Relaxed structures from a DFT study of these cases:
- a Si dangling bond (backed by three Si, a centre of the Pb family) with added OH near the interface of SiO2 on Si(001) (model 3)
- a Si dangling bond (backed by three Si, a centre of the Pb family) near the interface of SiO2 on Si(001) (model 3)

They can include metastable forms and reference structures, such as a clean host or a free molecule. Learned potentials proposed many of the starting structures, and made any amorphous part.

A periodic cell (H6O70Si133), relaxed in r2SCAN:
209
Lattice="10.8886 0 0 0 10.8886 0 0.5359 0.1607 30.0152" pbc="T T T"
O 2.816 8.193 0.146
O 8.322 2.705 0.238
Si 4.405 4.107 0.626
Si 1.662 7.1 0.601
Si 3.936 9.315 0.621
Si 1.291 1.286 0.711
Si 9.145 9.099 0.741
Si 7.252 1.562 0.766
Si 9.437 3.774 0.827
Si 7.455 7.378 0.763
Si 2.823 5.41 1.843
Si 5.58 8.21 1.939
Si 2.835 0.035 1.965
Si 8.326 5.519 1.963
Si 0.095 8.207 1.965
Si 5.679 2.771 2.051
Si 8.301 10.845 2.092
Si 0.045 2.616 2.171
Si 4.229 1.388 3.326
Si 1.49 4.088 3.317
Si 4.222 6.763 3.259
Si 1.458 9.57 3.343
Si 6.985 4.165 3.395
Si 9.716 6.792 3.374
Si 6.842 9.567 3.406
Si 9.63 1.268 3.516
Si 2.853 8.155 4.633
Si 2.856 2.741 4.69
Si 0.164 5.434 4.734
Si 5.559 5.471 4.72
Si 8.28 8.169 4.689
Si 5.533 0.043 4.764
Si 8.292 2.74 4.758
Si 0.145 10.849 4.813
Si 1.501 1.379 6.089
Si 6.914 1.396 6.111
Si 4.208 4.098 6.075
Si 9.68 4.079 6.098
Si 1.519 6.818 6.065
Si 6.929 6.826 6.081
Si 4.173 9.52 6.062
Si 9.63 9.498 6.11
Si 8.295 5.445 7.428
Si 2.861 5.461 7.448
Si 11.017 8.147 7.437
Si 5.557 8.187 7.436
Si 2.834 10.887 7.439
Si 0.137 2.719 7.466
Si 5.559 2.751 7.456
Si 8.284 10.901 7.452
Si 4.193 1.376 8.784
Si 9.648 1.364 8.831
Si 1.502 4.086 8.808
Si 6.939 4.099 8.812
Si 4.217 6.823 8.824
Si 9.664 6.788 8.795
Si 1.467 9.529 8.801
Si 6.907 9.553 8.809
Si 8.282 8.155 10.12
Si 2.864 2.73 10.171
Si 8.282 2.735 10.193
Si 11.021 5.429 10.159
Si 5.59 5.457 10.179
Si 2.836 8.191 10.174
Si 5.537 10.933 10.153
Si 11.009 10.88 10.182
Si 1.508 1.358 11.522
Si 6.862 1.402 11.544
Si 4.236 4.09 11.542
Si 9.669 4.092 11.547
Si 1.495 6.782 11.516
Si 6.956 6.818 11.536
Si 9.613 9.5 11.498
Si 4.183 9.592 11.527
Si 10.957 8.098 12.834
Si 5.572 8.225 12.82
Si 8.191 10.844 12.809
Si 11.047 2.711 12.866
Si 2.898 5.46 12.892
Si 8.316 5.457 12.924
Si 5.55 2.772 12.993
Si 2.844 10.931 12.955
Si 9.574 1.313 14.063
Si 1.427 9.443 14.139
Si 1.553 4.065 14.226
Si 4.277 6.894 14.21
Si 6.961 4.159 14.343
Si 9.662 6.799 14.33
Si 6.87 9.527 14.269
Si 4.189 1.413 14.399
Si 10.875 10.77 15.381
Si 8.364 2.676 15.537
Si 2.815 8.184 15.529
Si 11.092 5.395 15.598
Si 8.272 8.207 15.642
Si 5.765 5.759 15.653
Si 5.56 10.898 15.705
Si 3.034 2.992 15.76
O 1.028 0.963 16.038
Si 10.085 3.661 16.793
Si 7.256 1.151 16.936
Si 4.215 4.637 16.873
Si 1.789 6.568 16.89
Si 3.995 9.617 16.945
Si 9.409 9.771 16.916
Si 0.806 2.033 17.231
O 2.302 2.667 17.246
Si 6.935 7.119 17.244
O 3.016 5.624 17.433
O 8.345 10.913 17.448
O 3.046 10.677 17.795
O 6.746 1.994 18.239
O 5.007 4.01 18.152
H 9.678 4.046 18.155
O 1.078 7.228 18.203
O 9.992 9.003 18.249
Si 5.405 8.504 18.391
O 11.201 1.192 18.529
H 2.451 10.334 18.468
Si 6.3 3.403 18.895
O 7.546 4.451 18.922
O 9.562 6.433 18.956
Si 10.614 7.674 18.956
Si 7.983 6.015 19.131
O 6.002 9.796 19.246
O 4.809 7.479 19.543
Si 10.92 1.215 20.118
O 5.836 3.12 20.4
O 9.334 1.151 20.493
O 11.047 8.106 20.456
O 0.67 2.579 20.668
O 7.713 6.322 20.72
Si 5.661 10.382 20.724
O 0.713 10.744 20.711
O 4.676 0.771 20.771
O 3.253 2.93 21.034
Si 4.578 7.644 21.144
Si 4.721 2.321 21.245
O 1.592 4.946 21.394
Si 10.945 9.42 21.394
O 7.047 10.866 21.375
O 3.047 7.242 21.472
O 4.922 9.183 21.539
Si 8.603 0.237 21.628
Si 1.777 3.326 21.569
O 9.37 9.7 21.658
O 5.523 6.666 22.008
Si 7.023 6.096 22.176
Si 2.334 6.055 22.31
O 6.999 4.536 22.636
O 5.222 2.5 22.779
O 0.811 9.162 22.789
O 8.755 0.964 23.054
O 1.496 2.817 23.074
O 3.475 5.228 23.108
O 1.35 6.683 23.42
O 7.74 6.948 23.354
Si 6.215 3.486 23.603
H 1.954 3.224 23.817
Si 0.683 8.052 23.956
O 10.037 7.741 24.263
Si 8.101 1.198 24.506
O 7.22 2.555 24.459
Si 3.925 5.109 24.646
O 5.347 4.354 24.66
Si 8.599 7.205 24.7
O 7.196 10.788 24.914
O 2.753 4.198 25.31
O 4.047 6.566 25.321
O 1.382 8.597 25.288
O 9.329 1.417 25.533
O 8.737 5.8 25.512
O 7.962 8.349 25.665
O 5.445 8.817 25.715
Si 6.892 9.542 25.916
H 2.839 10.588 25.859
O 0.765 2.681 26.157
Si 4.55 7.649 26.418
Si 2.158 9.426 26.439
Si 10.166 2.225 26.647
Si 2.043 3.557 26.613
O 9.364 3.599 26.987
Si 8.979 5.179 26.988
O 3.261 8.391 27.064
O 3.128 2.603 27.332
O 5.302 4.138 27.414
O 6.938 10.167 27.418
O 5.409 6.819 27.524
O 1.643 4.772 27.591
O 1.103 9.95 27.553
O 5.385 1.432 27.73
O 10.194 6.021 27.686
O 7.613 5.354 27.827
O 10.366 1.186 27.882
Si 4.58 2.805 28.009
Si 6.029 5.432 28.095
Si 6.16 0.217 28.485
Si 0.586 5.521 28.554
Si 11.033 10.759 28.575
O 9.922 9.738 29.179
O 1.38 6.723 29.286
H 7.703 7.303 29.345
O 5.102 10.18 29.293
O 7.218 0.915 29.479
O 4.426 3.098 29.596
O 10.913 4.443 29.61
H 2.346 2.39 29.733
O 5.768 5.348 29.7
O 0.969 0.328 29.885

A periodic cell (H6O70Si133, charge +2), relaxed in r2SCAN:
209
Lattice="10.8886 0 0 0 10.8886 0 0.5359 0.1607 30.0152" pbc="T T T"
O 2.803 8.208 0.143
O 8.317 2.714 0.242
Si 4.377 4.117 0.623
Si 1.645 7.117 0.584
Si 3.93 9.327 0.601
Si 1.274 1.299 0.699
Si 9.13 9.106 0.737
Si 7.245 1.57 0.754
Si 9.427 3.791 0.82
Si 7.439 7.39 0.762
Si 2.803 5.429 1.846
Si 2.829 0.053 1.949
Si 5.566 8.226 1.938
Si 5.666 2.782 2.042
Si 8.312 5.534 1.964
Si 0.082 8.221 1.963
Si 8.295 10.858 2.093
Si 0.043 2.639 2.168
Si 4.218 1.404 3.316
Si 1.475 4.111 3.321
Si 4.207 6.784 3.254
Si 1.45 9.59 3.327
Si 6.968 4.18 3.386
Si 9.703 6.809 3.37
Si 6.83 9.585 3.402
Si 9.623 1.291 3.509
Si 2.841 8.18 4.632
Si 2.849 2.759 4.686
Si 0.148 5.457 4.738
Si 5.548 5.492 4.717
Si 8.27 8.189 4.688
Si 5.521 0.065 4.761
Si 8.281 2.762 4.754
Si 0.142 10.867 4.808
Si 1.498 1.397 6.085
Si 6.902 1.419 6.104
Si 4.199 4.12 6.069
Si 9.662 4.106 6.099
Si 1.505 6.844 6.061
Si 6.918 6.847 6.077
Si 4.162 9.546 6.059
Si 9.62 9.522 6.103
Si 2.849 5.485 7.44
Si 8.281 5.474 7.44
Si 5.547 8.213 7.431
Si 11.007 8.176 7.438
Si 8.274 10.926 7.446
Si 11.016 2.738 7.452
Si 5.553 2.779 7.457
Si 2.836 10.916 7.453
Si 4.202 1.408 8.8
Si 9.638 1.392 8.82
Si 1.491 4.105 8.789
Si 6.922 4.125 8.823
Si 9.652 6.824 8.803
Si 4.204 6.85 8.814
Si 1.46 9.555 8.803
Si 6.896 9.579 8.8
Si 11.015 5.444 10.143
Si 8.265 8.198 10.128
Si 5.555 0.074 10.171
Si 2.854 2.769 10.173
Si 8.28 2.76 10.192
Si 5.566 5.492 10.186
Si 2.83 8.213 10.173
Si 10.999 10.915 10.177
Si 1.502 1.391 11.515
Si 9.658 4.126 11.537
Si 1.491 6.782 11.501
Si 6.935 6.855 11.534
Si 9.604 9.549 11.501
Si 4.175 9.624 11.516
Si 6.899 1.424 11.571
Si 4.206 4.133 11.559
Si 10.93 8.093 12.777
Si 5.562 8.272 12.822
Si 11.049 2.763 12.863
Si 2.873 5.505 12.948
Si 8.3 5.485 12.91
Si 2.826 10.95 12.943
Si 8.254 10.908 12.895
Si 5.543 2.801 12.963
Si 1.384 9.433 14.068
Si 9.696 1.381 14.175
Si 4.265 6.971 14.243
Si 1.512 4.071 14.281
Si 6.926 4.196 14.309
Si 9.628 6.848 14.3
Si 6.875 9.556 14.272
Si 4.179 1.453 14.36
Si 10.921 10.71 15.439
Si 8.309 2.72 15.549
Si 11.069 5.505 15.622
Si 5.742 5.785 15.642
Si 2.75 8.251 15.561
Si 8.242 8.22 15.66
Si 5.567 10.964 15.678
Si 3.032 3.004 15.759
O 1.362 0.456 16.205
Si 9.851 3.927 16.731
Si 4.213 4.658 16.873
Si 4.04 9.66 16.907
Si 9.395 9.752 16.943
Si 7.263 1.154 16.956
Si 1.794 6.609 16.953
O 2.417 2.483 17.26
Si 6.913 7.108 17.254
O 3.004 5.625 17.451
O 8.357 10.927 17.453
Si 1.782 1.06 17.601
H 10.376 3.405 18.015
O 3.076 10.876 18.044
O 5.053 4.03 18.121
O 6.729 1.973 18.255
O 1.092 7.244 18.271
O 9.987 8.994 18.274
Si 5.395 8.512 18.404
O 0.586 1.023 18.643
O 7.649 4.409 18.828
H 3.578 0.229 18.854
Si 6.342 3.417 18.874
O 9.577 6.413 18.94
Si 10.613 7.677 19.008
Si 8.004 5.991 19.138
O 6.017 9.808 19.217
O 4.739 7.53 19.536
Si 11.014 1.148 20.214
O 9.405 1.089 20.441
O 5.87 3.173 20.38
O 11.016 8.095 20.51
O 4.695 0.802 20.595
O 0.701 2.561 20.689
O 7.706 6.246 20.715
Si 5.695 10.405 20.702
O 3.272 2.921 20.944
O 0.762 10.712 20.899
Si 4.746 2.342 21.191
Si 4.554 7.683 21.155
O 7.066 10.924 21.331
O 1.632 4.945 21.394
O 3.035 7.274 21.509
O 4.921 9.234 21.514
Si 10.934 9.376 21.504
Si 8.632 0.242 21.618
Si 1.822 3.33 21.569
O 9.351 9.684 21.694
O 5.532 6.707 21.965
Si 7 6.076 22.185
Si 2.362 6.048 22.337
O 6.934 4.52 22.634
O 5.231 2.44 22.725
O 0.773 9.081 22.893
O 8.78 1.003 23.018
O 1.608 2.787 23.064
O 3.53 5.222 23.092
O 7.715 6.921 23.357
O 1.384 6.621 23.473
Si 6.19 3.438 23.6
H 1.991 3.231 23.83
Si 0.665 7.949 24.045
O 10.026 7.586 24.288
O 7.212 2.519 24.435
Si 8.122 1.183 24.487
O 5.305 4.258 24.672
Si 3.927 5.089 24.652
Si 8.559 7.146 24.727
O 7.236 10.756 24.865
O 2.71 4.223 25.289
O 4.094 6.544 25.317
O 1.321 8.489 25.395
O 9.345 1.41 25.511
O 8.626 5.741 25.541
O 7.969 8.333 25.664
O 5.457 8.815 25.69
H 2.788 10.517 25.802
Si 6.904 9.536 25.897
O 0.756 2.691 26.155
Si 4.582 7.642 26.412
Si 2.151 9.376 26.468
Si 10.166 2.21 26.646
Si 2.033 3.567 26.609
O 9.343 3.565 27.005
Si 8.954 5.142 27.013
O 3.292 8.369 27.068
O 3.136 2.617 27.302
O 5.303 4.156 27.423
O 6.939 10.191 27.386
O 5.461 6.831 27.514
O 1.651 4.774 27.603
O 10.192 6.004 27.645
O 1.145 9.935 27.609
O 5.385 1.45 27.734
O 10.374 1.16 27.867
O 7.627 5.321 27.911
Si 4.575 2.82 28.003
Si 6.036 5.439 28.116
Si 6.162 0.226 28.468
Si 0.578 5.532 28.539
Si 11.034 10.747 28.586
O 9.912 9.726 29.175
O 1.361 6.743 29.273
H 7.685 7.318 29.344
O 5.109 10.18 29.277
O 7.222 0.913 29.474
O 4.396 3.114 29.592
O 10.896 4.47 29.608
H 2.314 2.381 29.693
O 5.731 5.375 29.716
O 0.924 0.332 29.921

A periodic cell (H6O70Si133, charge +1, net moment 1 μB), relaxed in r2SCAN:
209
Lattice="10.8886 0 0 0 10.8886 0 0.5359 0.1607 30.0152" pbc="T T T"
O 2.811 8.205 0.139
O 8.323 2.714 0.238
Si 4.385 4.118 0.629
Si 1.654 7.115 0.593
Si 3.936 9.325 0.609
Si 1.282 1.301 0.706
Si 9.138 9.105 0.744
Si 7.251 1.571 0.761
Si 9.431 3.788 0.828
Si 7.447 7.39 0.767
Si 2.811 5.426 1.845
Si 5.573 8.225 1.941
Si 2.834 0.05 1.952
Si 5.674 2.783 2.042
Si 8.32 5.532 1.963
Si 0.091 8.219 1.964
Si 8.301 10.858 2.092
Si 0.045 2.636 2.172
Si 4.226 1.402 3.318
Si 1.484 4.106 3.322
Si 4.216 6.779 3.259
Si 1.458 9.586 3.334
Si 6.978 4.178 3.39
Si 9.712 6.806 3.372
Si 6.838 9.583 3.406
Si 9.631 1.284 3.515
Si 2.85 8.175 4.631
Si 2.857 2.756 4.686
Si 0.159 5.454 4.737
Si 5.557 5.486 4.717
Si 8.279 8.186 4.686
Si 5.53 0.062 4.761
Si 8.29 2.758 4.754
Si 0.15 10.864 4.81
Si 1.509 1.392 6.089
Si 6.912 1.415 6.107
Si 4.208 4.115 6.072
Si 9.675 4.099 6.097
Si 1.516 6.84 6.063
Si 6.929 6.842 6.078
Si 4.171 9.541 6.06
Si 9.63 9.517 6.105
Si 2.86 5.481 7.44
Si 8.295 5.467 7.434
Si 5.557 8.208 7.429
Si 11.017 8.171 7.438
Si 8.284 10.922 7.446
Si 0.137 2.735 7.452
Si 5.562 2.774 7.456
Si 2.846 10.91 7.451
Si 4.21 1.403 8.8
Si 9.649 1.388 8.821
Si 1.5 4.1 8.791
Si 6.938 4.12 8.818
Si 4.217 6.845 8.815
Si 9.664 6.815 8.8
Si 1.469 9.55 8.804
Si 6.906 9.574 8.801
Si 11.024 5.438 10.145
Si 8.276 8.188 10.123
Si 5.565 0.069 10.169
Si 2.863 2.763 10.169
Si 8.291 2.757 10.191
Si 5.586 5.487 10.177
Si 2.84 8.206 10.172
Si 11.01 10.911 10.175
Si 1.508 1.39 11.516
Si 4.227 4.13 11.544
Si 9.668 4.119 11.545
Si 1.503 6.775 11.503
Si 6.951 6.846 11.536
Si 9.612 9.539 11.492
Si 4.185 9.618 11.517
Si 6.91 1.416 11.569
Si 10.937 8.087 12.773
Si 5.574 8.266 12.82
Si 11.06 2.754 12.866
Si 2.897 5.489 12.932
Si 8.31 5.481 12.92
Si 2.834 10.947 12.938
Si 8.27 10.898 12.884
Si 5.556 2.799 12.956
Si 1.385 9.434 14.063
Si 9.676 1.384 14.169
Si 4.275 6.963 14.236
Si 1.527 4.087 14.267
Si 6.94 4.174 14.318
Si 9.654 6.84 14.31
Si 6.886 9.554 14.27
Si 4.188 1.452 14.354
Si 10.912 10.717 15.425
Si 2.75 8.242 15.547
Si 8.349 2.733 15.553
Si 11.081 5.467 15.601
Si 5.752 5.777 15.639
Si 3.039 3.006 15.745
Si 8.251 8.214 15.659
Si 5.579 10.969 15.676
O 1.348 0.475 16.191
Si 9.712 4.088 16.828
Si 7.273 1.182 16.944
Si 4.209 4.664 16.867
Si 1.775 6.599 16.926
Si 4.041 9.653 16.886
Si 9.39 9.764 16.938
O 2.437 2.481 17.254
Si 6.92 7.103 17.255
O 2.999 5.632 17.44
O 8.35 10.936 17.452
Si 1.778 1.07 17.585
H 10.344 3.458 18.015
O 3.057 10.865 18.028
O 5.033 4.04 18.131
O 1.079 7.244 18.249
O 6.723 1.989 18.254
O 9.985 9.012 18.277
Si 5.389 8.507 18.391
O 0.589 1.038 18.64
H 3.556 0.209 18.839
Si 6.313 3.419 18.89
O 7.598 4.423 18.928
O 9.568 6.442 18.991
Si 10.615 7.692 19.002
Si 7.996 6.004 19.154
O 5.998 9.804 19.221
O 4.734 7.526 19.532
Si 10.997 1.161 20.199
O 9.388 1.082 20.427
O 5.818 3.146 20.387
O 11.048 8.121 20.498
O 4.669 0.775 20.63
O 0.657 2.577 20.696
O 7.702 6.295 20.736
Si 5.684 10.389 20.706
O 0.757 10.74 20.907
O 3.232 2.887 20.981
Si 4.547 7.67 21.148
Si 4.712 2.317 21.21
O 7.057 10.91 21.334
O 1.618 4.948 21.385
O 3.025 7.272 21.506
O 4.927 9.212 21.528
Si 10.942 9.392 21.496
Si 8.624 0.236 21.607
Si 1.783 3.332 21.577
O 9.356 9.684 21.692
O 5.504 6.679 21.968
Si 6.985 6.077 22.185
Si 2.347 6.049 22.328
O 6.933 4.513 22.622
O 5.212 2.435 22.741
O 0.778 9.095 22.891
O 8.771 1.001 23.008
O 1.541 2.82 23.08
O 3.506 5.217 23.093
O 7.673 6.917 23.381
O 1.365 6.623 23.462
Si 6.184 3.438 23.592
H 1.948 3.258 23.837
Si 0.65 7.955 24.03
O 10.003 7.604 24.25
O 7.206 2.52 24.431
Si 8.122 1.187 24.478
Si 3.922 5.093 24.647
O 5.306 4.271 24.662
Si 8.55 7.149 24.725
O 7.242 10.757 24.869
O 2.713 4.225 25.298
O 4.091 6.551 25.304
O 1.295 8.474 25.395
O 9.348 1.421 25.498
O 8.65 5.747 25.539
O 7.971 8.333 25.675
O 5.459 8.819 25.693
H 2.768 10.503 25.772
Si 6.908 9.539 25.903
O 0.76 2.692 26.161
Si 4.579 7.644 26.405
Si 2.135 9.369 26.454
Si 10.165 2.212 26.643
Si 2.038 3.567 26.616
O 9.344 3.567 27.002
Si 8.962 5.146 27.014
O 3.284 8.37 27.054
O 3.141 2.614 27.304
O 5.308 4.152 27.418
O 6.942 10.193 27.39
O 5.452 6.827 27.507
O 1.656 4.773 27.609
O 1.14 9.939 27.597
O 5.387 1.446 27.734
O 10.199 6.002 27.653
O 10.366 1.155 27.858
O 7.626 5.329 27.897
Si 4.58 2.818 28.006
Si 6.036 5.438 28.113
Si 6.166 0.225 28.476
Si 0.583 5.529 28.549
Si 11.034 10.748 28.585
O 9.919 9.726 29.178
O 1.367 6.741 29.278
H 7.693 7.321 29.348
O 5.113 10.177 29.279
O 7.227 0.916 29.475
O 4.406 3.115 29.591
O 10.902 4.462 29.611
H 2.325 2.391 29.708
O 5.735 5.374 29.71
O 0.935 0.342 29.906

A periodic cell (H6O70Si133), relaxed in r2SCAN:
209
Lattice="10.8886 0 0 0 10.8886 0 0.5359 0.1607 30.0152" pbc="T T T"
O 2.817 8.192 0.146
O 8.323 2.705 0.237
Si 4.403 4.107 0.624
Si 1.662 7.1 0.599
Si 3.936 9.314 0.619
Si 1.291 1.285 0.708
Si 9.144 9.099 0.738
Si 7.252 1.563 0.763
Si 9.438 3.774 0.824
Si 7.456 7.378 0.761
Si 2.823 5.41 1.841
Si 5.581 8.21 1.937
Si 2.835 0.035 1.963
Si 5.679 2.771 2.048
Si 8.328 5.519 1.961
Si 0.095 8.207 1.962
Si 8.302 10.845 2.089
Si 0.047 2.617 2.168
Si 4.231 1.387 3.323
Si 1.492 4.087 3.315
Si 4.224 6.763 3.257
Si 1.46 9.569 3.341
Si 6.987 4.165 3.392
Si 9.718 6.791 3.371
Si 6.844 9.566 3.404
Si 9.632 1.267 3.513
Si 2.856 8.154 4.631
Si 2.859 2.739 4.688
Si 0.167 5.434 4.732
Si 5.561 5.47 4.717
Si 8.283 8.168 4.686
Si 5.536 0.042 4.76
Si 8.295 2.739 4.755
Si 0.147 10.848 4.811
Si 1.505 1.377 6.087
Si 6.918 1.395 6.107
Si 4.212 4.096 6.072
Si 9.684 4.078 6.095
Si 1.523 6.816 6.062
Si 6.933 6.825 6.078
Si 4.177 9.52 6.059
Si 9.633 9.497 6.107
Si 8.3 5.444 7.425
Si 2.865 5.459 7.445
Si 0.133 8.146 7.434
Si 5.562 8.187 7.433
Si 2.84 10.886 7.437
Si 8.288 10.9 7.449
Si 0.143 2.719 7.462
Si 5.564 2.75 7.453
Si 4.198 1.376 8.781
Si 9.654 1.363 8.826
Si 1.508 4.084 8.806
Si 6.945 4.097 8.809
Si 4.222 6.822 8.82
Si 9.669 6.786 8.793
Si 1.474 9.525 8.798
Si 6.912 9.551 8.806
Si 8.288 8.155 10.118
Si 5.541 10.931 10.15
Si 2.872 2.731 10.171
Si 8.29 2.734 10.189
Si 11.027 5.426 10.157
Si 5.596 5.457 10.173
Si 2.841 8.185 10.173
Si 11.018 10.881 10.174
Si 1.516 1.357 11.519
Si 6.87 1.4 11.536
Si 4.245 4.094 11.541
Si 9.677 4.089 11.547
Si 1.502 6.774 11.519
Si 6.961 6.816 11.532
Si 9.625 9.5 11.489
Si 4.189 9.588 11.524
Si 10.965 8.097 12.828
Si 5.576 8.221 12.817
Si 8.203 10.843 12.797
Si 11.055 2.706 12.866
Si 2.908 5.456 12.901
Si 8.322 5.457 12.92
Si 5.567 2.777 12.985
Si 2.849 10.926 12.95
Si 9.58 1.311 14.059
Si 1.434 9.438 14.139
Si 1.558 4.056 14.235
Si 4.279 6.902 14.219
Si 6.971 4.16 14.346
Si 9.665 6.803 14.322
Si 6.889 9.523 14.251
Si 4.208 1.41 14.38
Si 10.866 10.752 15.374
Si 8.386 2.683 15.54
Si 2.828 8.204 15.547
Si 11.109 5.417 15.586
Si 8.269 8.198 15.64
Si 5.763 5.756 15.655
Si 5.593 10.902 15.679
Si 3.049 2.97 15.758
O 1.014 0.941 16.047
Si 10.111 3.688 16.784
Si 7.272 1.156 16.93
Si 4.215 4.628 16.874
Si 1.797 6.578 16.897
Si 4.023 9.655 16.94
Si 9.406 9.761 16.914
Si 0.793 2.028 17.226
Si 6.93 7.118 17.246
O 2.358 2.531 17.259
O 3.006 5.602 17.431
O 8.349 10.91 17.443
H 3.028 0.682 17.702
O 3.079 10.623 17.884
O 6.744 1.992 18.232
O 5.008 4.001 18.151
H 9.708 4.053 18.153
O 1.074 7.206 18.212
O 9.989 8.994 18.242
Si 5.407 8.519 18.391
O 11.15 1.22 18.523
Si 6.308 3.403 18.893
O 7.555 4.45 18.907
O 9.561 6.436 18.961
Si 10.619 7.677 18.962
Si 7.986 6.016 19.13
O 6.014 9.803 19.247
O 4.805 7.492 19.536
Si 10.904 1.229 20.119
O 5.846 3.127 20.399
O 9.318 1.173 20.5
O 11.041 8.117 20.459
O 0.669 2.595 20.651
O 7.705 6.315 20.717
Si 5.654 10.394 20.72
O 0.691 10.77 20.729
O 4.675 0.787 20.755
O 3.256 2.949 21.013
Si 4.569 7.658 21.137
Si 4.72 2.333 21.238
O 1.588 4.955 21.391
Si 10.937 9.436 21.391
O 7.035 10.881 21.383
O 3.041 7.25 21.467
O 4.915 9.195 21.535
Si 8.594 0.245 21.629
Si 1.778 3.335 21.556
O 9.356 9.706 21.65
O 5.517 6.68 22
Si 7.012 6.102 22.174
Si 2.33 6.065 22.306
O 6.987 4.543 22.637
O 5.21 2.509 22.774
O 0.797 9.173 22.79
O 8.752 0.964 23.06
O 1.506 2.815 23.059
O 3.471 5.237 23.105
O 1.345 6.692 23.416
O 7.732 6.952 23.352
Si 6.205 3.491 23.602
H 1.957 3.227 23.803
Si 0.675 8.06 23.952
O 10.031 7.742 24.262
Si 8.092 1.201 24.507
O 7.209 2.557 24.456
Si 3.917 5.113 24.643
O 5.337 4.357 24.662
Si 8.592 7.208 24.697
O 7.186 10.792 24.916
O 2.744 4.2 25.304
O 4.038 6.567 25.324
O 1.374 8.601 25.287
O 9.316 1.422 25.54
O 8.731 5.803 25.511
O 7.955 8.352 25.663
O 5.438 8.819 25.716
Si 6.885 9.544 25.915
H 2.835 10.59 25.855
O 0.759 2.681 26.156
Si 4.542 7.652 26.419
Si 2.152 9.43 26.436
Si 10.159 2.228 26.649
Si 2.037 3.559 26.608
O 9.361 3.604 26.99
Si 8.975 5.184 26.987
O 3.254 8.395 27.064
O 3.124 2.608 27.328
O 5.3 4.14 27.414
O 6.933 10.168 27.418
O 5.402 6.822 27.526
O 1.637 4.775 27.585
O 1.099 9.956 27.551
O 5.38 1.434 27.729
O 10.19 6.026 27.687
O 7.609 5.359 27.827
O 10.361 1.19 27.886
Si 4.575 2.807 28.006
Si 6.025 5.436 28.093
Si 6.157 0.219 28.483
Si 0.583 5.523 28.551
Si 11.029 10.762 28.574
O 9.919 9.738 29.177
O 1.38 6.723 29.284
H 7.703 7.302 29.343
O 5.1 10.182 29.293
O 7.217 0.917 29.477
O 4.421 3.1 29.594
O 10.914 4.444 29.608
H 2.345 2.385 29.726
O 5.765 5.35 29.7
O 0.964 0.327 29.887
